Relaxed surfaces of SbBi3S6 (P21/m)

Miller indices refer to the conventional cell with roughly a = 11.2 Å, b = 4.0 Å, c = 11.1 Å, beta = 90.3°. A slab's termination, or an adsorbate's site, needn't be the most stable one. Unless it was free, the lattice is the bulk crystal's, which may come from another functional.

A (100) slab (6 Bi, 12 S and 2 Sb atoms), relaxed in r2SCAN+rVV10 with the first 6 atoms held:
20
Lattice="3.9415 0 0 0 11.1089 0 0 0 25.065" pbc="T T F"
S 2.956 4.825 11.089
Bi 2.956 0.284 11.515
S 0.985 2.055 12.132
S 2.956 7.529 12.97
Bi 0.985 5.658 13.607
S 0.985 10.288 14.006
S 2.956 8.873 7.146
Bi 0.985 10.512 7.927
S 0.985 5.956 8.099
S 2.956 1.363 9.123
Bi 2.956 7.195 9.316
Bi 0.985 3.472 9.887
S 0.985 9.551 10.271
S 2.956 3.929 14.777
Sb 2.956 8.935 15.019
Sb 0.985 1.586 15.909
S 0.985 6.83 15.942
S 2.956 0.406 16.986
Bi 2.956 4.954 17.093
S 0.985 3.248 17.875

A (201) slab (18 Bi, 36 S and 6 Sb atoms), relaxed in r2SCAN+rVV10:
60
Lattice="3.9415 0 0 0 25.0847 0 0 0 29.343" pbc="T T F"
S 2.956 21.56 7.321
Sb 0.985 8.809 8.344
Bi 0.985 13.263 8.292
S 2.956 7.191 8.447
S 2.956 15.182 8.376
S 0.985 0.836 8.464
S 2.956 11.179 8.512
S 2.956 3.813 8.913
Bi 0.985 23.069 8.865
Bi 2.956 19.684 8.957
Bi 2.956 1.435 10.146
Bi 0.985 5.052 10.273
S 0.985 20.694 10.387
S 0.985 17.234 10.453
S 2.956 23.552 10.653
S 0.985 9.147 10.788
S 0.985 13.198 10.835
Sb 2.956 15.66 10.871
Bi 2.956 11.107 11.145
S 0.985 3.053 11.941
S 2.956 6.112 12.317
Bi 0.985 23.151 13.204
Sb 0.985 18.737 13.347
S 2.956 0.017 13.525
S 2.956 21.058 13.51
S 2.956 17.086 13.594
S 0.985 10.712 13.663
Bi 2.956 4.031 13.875
Bi 0.985 7.606 13.988
S 2.956 13.718 14.037
S 0.985 5.312 15.306
Bi 2.956 11.424 15.355
Bi 0.985 14.998 15.468
S 0.985 1.943 15.749
S 2.956 8.318 15.68
S 0.985 19.013 15.818
S 0.985 23.056 15.833
Sb 2.956 0.293 15.996
Bi 2.956 20.963 16.139
S 0.985 12.918 17.026
S 2.956 15.977 17.402
Bi 0.985 7.923 18.198
Sb 0.985 3.369 18.472
S 2.956 5.832 18.508
S 2.956 9.883 18.555
S 0.985 20.563 18.69
S 2.956 1.796 18.89
S 2.956 23.42 18.956
Bi 2.956 13.977 19.07
Bi 0.985 17.595 19.197
S 0.985 15.216 20.43
Bi 0.985 24.431 20.386
Bi 2.956 21.045 20.478
S 0.985 7.851 20.831
S 0.985 11.839 20.896
S 2.956 18.194 20.879
S 0.985 3.848 20.967
Sb 2.956 10.221 20.999
Bi 2.956 5.767 21.051
S 0.985 22.554 22.022

A (30-1) slab (18 Bi, 36 S and 6 Sb atoms), relaxed in r2SCAN+rVV10 with the first 28 atoms held:
60
Lattice="3.9415 0 0 0 35.138 0 0 0 27.6835" pbc="T T F"
Sb 2.956 24.809 11.75
Bi 0.985 11.467 11.831
S 2.956 13.343 11.838
Bi 0.985 28.411 12.006
Bi 2.956 17.23 12.059
S 0.985 32.298 12.228
Bi 2.956 34.174 12.234
Sb 0.985 20.832 12.316
Bi 2.956 3.465 12.842
S 0.985 1.172 12.854
S 0.985 23.903 13.137
S 2.956 26.849 13.218
S 0.985 5.12 13.568
S 0.985 16.045 13.79
S 2.956 19.093 13.894
S 2.956 30.018 14.116
S 0.985 8.289 14.466
S 2.956 11.235 14.547
Bi 0.985 31.673 14.842
S 2.956 33.966 14.83
Bi 0.985 0.964 15.449
Sb 2.956 14.306 15.368
S 2.956 2.84 15.456
Bi 0.985 17.908 15.624
Bi 2.956 6.727 15.677
S 0.985 21.795 15.846
Sb 0.985 10.329 15.934
Bi 2.956 23.671 15.852
S 0.985 30.047 7.376
S 0.985 7.627 8.548
Bi 2.956 28.412 8.461
Bi 2.956 9.475 8.761
S 2.956 33.345 8.853
S 0.985 11.619 9.247
Bi 2.956 14.014 9.328
Sb 0.985 31.766 9.297
S 0.985 15.683 9.689
S 0.985 26.855 9.942
S 2.956 5.169 10.426
S 2.956 29.873 10.543
S 0.985 18.805 10.876
S 2.956 21.825 10.984
Bi 0.985 6.807 11.097
S 2.956 9.288 11.294
S 0.985 25.85 16.39
Bi 2.956 28.331 16.586
S 0.985 13.313 16.699
S 2.956 16.333 16.807
S 0.985 5.265 17.14
S 0.985 29.969 17.257
S 2.956 8.283 17.741
S 2.956 19.455 17.995
Sb 2.956 3.372 18.387
Bi 0.985 21.124 18.355
S 2.956 23.519 18.436
S 0.985 1.793 18.83
Bi 0.985 25.663 18.922
S 2.956 27.511 19.135
Bi 0.985 6.726 19.223
S 2.956 5.091 20.308

A (101) slab (12 Bi, 24 S and 4 Sb atoms), relaxed in r2SCAN+rVV10:
40
Lattice="3.9415 0 0 0 16.0217 0 0 0 31.408" pbc="T T F"
S 0.985 11.368 8.39
S 2.956 15.38 8.536
S 2.956 3.02 9.12
Sb 0.985 4.602 9.459
Bi 2.956 12.713 9.519
Bi 0.985 0.289 10.107
S 2.956 6.974 10.314
Bi 0.985 9.028 10.662
S 0.985 14.05 11.392
S 2.956 10.724 11.634
S 0.985 4.311 11.901
S 2.956 0.905 12.426
Bi 2.956 6.107 12.803
S 0.985 8.166 13.146
Bi 2.956 14.553 13.45
Sb 2.956 10.266 14.164
S 0.985 11.919 14.301
Bi 0.985 1.905 14.463
S 0.985 4.827 15.103
S 0.985 15.347 15.167
S 2.956 7.506 16.241
S 2.956 2.004 16.305
Bi 2.956 4.926 16.945
S 2.956 10.934 17.107
Sb 0.985 12.587 17.244
Bi 0.985 8.3 17.958
S 2.956 14.688 18.262
Bi 0.985 0.725 18.605
S 0.985 5.926 18.982
S 2.956 2.52 19.507
S 0.985 12.129 19.774
S 2.956 8.803 20.016
Bi 2.956 13.825 20.746
S 0.985 15.879 21.094
Bi 2.956 6.543 21.301
Sb 2.956 2.23 21.949
Bi 0.985 10.141 21.889
S 0.985 3.812 22.288
S 0.985 7.473 22.872
S 2.956 11.485 23.018
